ScZnTlC2 (P-4m2)

ScZnTlC2 was built from ScZnInC2 (P-4m2; itself a randomly generated crystal) by replacing In by Tl.

PBE: plane-wave DFT (VASP), gave the structure
MACE-MPA-0: machine-learned potential, relaxed for itself

Computing times, on virtual CPUs of a shared server
Method | k-points | One run
PBE (VASP) | 10×10×7 | 90 s on 1 CPU
SCAN (VASP) | 10×10×7 | 6.7 min on 2 CPUs
MACE-MPA-0 | n/a | under 1 s on 1 CPU
One run is the wall time to compute the 5-atom cell from scratch, at fixed geometry with those k-points, plus any analysis of its bands, orbitals and charges, which differs between methods.

A machine-learned potential finds that this structure, once disturbed, distorts and gains at least 194 meV per atom. The density of states is a broadened average over interpolated bands, and can be 20% or more from the value at the Fermi level itself. The orbitals' densities at the program's own Fermi level add up to more than the PBE density of states. Two such values in three are over 10% too low, and some by half. The formation energy's elemental references include diamond-cubic C.

Property | Method and value
Formation energy (eV/atom) | PBE gives 0.685, MACE-MPA-0 gives 0.664
Volume per atom (Å³) | PBE gives 17.38, MACE-MPA-0 gives 16.37
Density of states at E_F (states/eV per atom) | PBE gives 0.23

It has no band gap in PBE, and the states at the Fermi level are mainly C p and Sc d.

At 0 K, MACE-MPA-0 finds it unstable, with imaginary vibration at the zone centre (down to 59i cm⁻¹). In PBE it is unstable against its elements.

Tetragonal, P-4m2 (No. 115), with a = 3.939 Å, c = 5.602 Å
C 2g (0, 1/2, 0.318)
Sc 1c (1/2, 1/2, 1/2)
Zn 1d (0, 0, 1/2)
Tl 1a (0, 0, 0)